Relaxed surfaces of CaMg4O5 (R-3m)

Miller indices refer to the conventional cell with roughly a = 3.1 Å, c = 37.4 Å. A slab's termination, or an adsorbate's site, needn't be the most stable one. Unless it was free, the lattice is the bulk crystal's, which may come from another functional.

A (1 0 -1 10) slab (5 Ca, 20 Mg and 25 O atoms), relaxed in r2SCAN:
50
Lattice="3.0567 0 0 0 15.3307 0 0 0 23.9271" pbc="T T F"
Ca 1.528 4.572 7.336
O 0 6.378 7.408
O 0 2.873 7.586
Mg 1.528 7.903 7.612
O 0 9.405 7.656
Mg 1.528 1.437 7.769
Mg 1.528 10.887 7.77
O 0 12.363 7.763
Mg 1.528 13.831 7.824
O 0 15.296 7.767
O 1.528 4.455 9.727
Ca 0 6.155 9.681
O 1.528 7.902 9.69
O 1.528 1.512 9.841
Mg 0 3.013 9.775
Mg 0 9.386 9.779
Mg 0 0.013 9.874
O 1.528 10.877 9.85
Mg 0 12.361 9.879
O 1.528 13.85 9.898
Mg 1.528 1.552 11.936
O 0 3.049 11.926
O 0 9.434 11.926
O 0 0.047 11.964
Mg 1.528 4.527 11.954
O 0 5.991 12.001
Ca 1.528 7.712 11.964
Mg 1.528 10.897 11.973
O 0 12.376 12.001
Mg 1.528 13.873 11.991
O 1.528 1.575 14.029
Mg 0 3.063 14.048
Mg 0 0.081 14.053
O 1.528 4.548 14.077
Mg 0 6.039 14.148
O 1.528 13.913 14.087
O 1.528 7.523 14.238
Ca 0 9.269 14.247
O 1.528 10.969 14.2
Mg 0 12.412 14.152
Mg 1.528 1.593 16.103
O 0 0.129 16.16
O 0 3.062 16.164
Mg 1.528 4.537 16.157
Mg 1.528 13.988 16.158
O 0 6.02 16.271
Mg 1.528 7.521 16.315
O 0 12.552 16.341
O 0 9.046 16.519
Ca 1.528 10.853 16.591

A (10-17) slab (10 Ca, 40 Mg and 50 O atoms), relaxed in r2SCAN:
100
Lattice="6.1134 0 0 -1.5284 13.9757 0 0 0 26.8931" pbc="T T F"
Ca 0 0.615 6.885
O 1.458 2.032 7.473
O 4.656 2.033 7.472
Mg 3.057 3.273 7.909
Mg 0 3.399 7.997
O 1.529 4.806 8.28
O 4.585 4.807 8.277
Mg 0 6.205 8.617
Mg 3.057 6.179 8.61
O 1.528 7.649 8.833
O 4.585 7.653 8.831
O 4.585 13.403 8.98
Mg -0.001 9.06 9.119
Mg 3.058 9.055 9.118
O 1.528 10.506 9.267
O 4.585 10.516 9.287
Mg 0.004 11.949 9.475
Mg 3.053 11.947 9.474
Ca 1.559 1.102 9.556
Ca 4.554 1.101 9.555
O 1.528 13.333 9.641
O -0.001 2.878 10.003
O 3.057 2.864 9.972
Mg 1.533 4.333 10.326
Mg 4.58 4.333 10.323
O -0.003 5.827 10.656
O 3.06 5.822 10.655
Mg 1.529 7.275 10.904
Mg 4.584 7.275 10.91
O -0.001 8.759 11.164
O 3.057 8.757 11.164
Mg 1.528 10.222 11.365
Mg 4.585 10.224 11.369
O -0.033 11.713 11.569
O 3.089 11.712 11.569
Mg 1.528 13.181 11.754
Mg 4.585 13.166 11.929
O 1.507 0.606 11.97
O 4.607 0.605 11.968
Ca 0 2.321 12.18
Ca 3.057 2.311 12.178
O 1.534 4.044 12.442
O 4.58 4.043 12.451
Mg -0.008 5.477 12.712
Mg 3.064 5.477 12.715
O 1.529 6.966 12.967
O 4.585 6.961 13.003
Mg -0.009 8.435 13.216
Mg 3.065 8.435 13.217
O 1.528 9.919 13.437
O 4.585 9.907 13.456
Mg 0.009 11.391 13.677
Mg 3.048 11.391 13.676
O 1.529 12.865 13.89
O 4.585 12.86 13.926
Mg 1.536 0.373 14.181
Mg 4.577 0.373 14.178
O 3.062 1.807 14.442
O -0.006 1.806 14.451
Ca 1.528 3.529 14.713
Ca 4.585 3.539 14.715
O 0.022 5.244 14.923
O 3.035 5.245 14.925
Mg 1.528 6.66 14.964
Mg 4.585 6.645 15.139
O 0.033 8.113 15.324
O 3.024 8.113 15.324
Mg 1.529 9.601 15.524
Mg 4.585 9.603 15.528
O 0.001 11.067 15.729
O 3.056 11.068 15.729
Mg 1.529 12.55 15.983
Mg 4.584 12.551 15.989
O 1.531 0.023 16.238
O 4.582 0.028 16.238
Mg -0.005 1.517 16.567
Mg 3.062 1.517 16.57
O 1.529 2.972 16.89
O 4.584 2.986 16.921
Ca -0.031 4.748 17.337
Ca 3.088 4.749 17.338
O 4.585 6.493 17.252
Mg -0.004 7.877 17.419
Mg 3.061 7.878 17.419
O 1.529 9.31 17.606
O 4.585 9.319 17.626
Mg 0.001 10.765 17.774
Mg 3.056 10.771 17.775
O 1.528 6.423 17.913
O 1.528 12.172 18.062
O 4.585 12.177 18.06
Mg 0 13.621 18.276
Mg 3.056 13.647 18.283
O 0 1.043 18.613
O 3.057 1.043 18.616
Mg 1.528 2.451 18.896
Mg 4.585 2.577 18.984
O 0.07 3.817 19.42
O 2.986 3.817 19.421
Ca 1.528 5.235 20.009
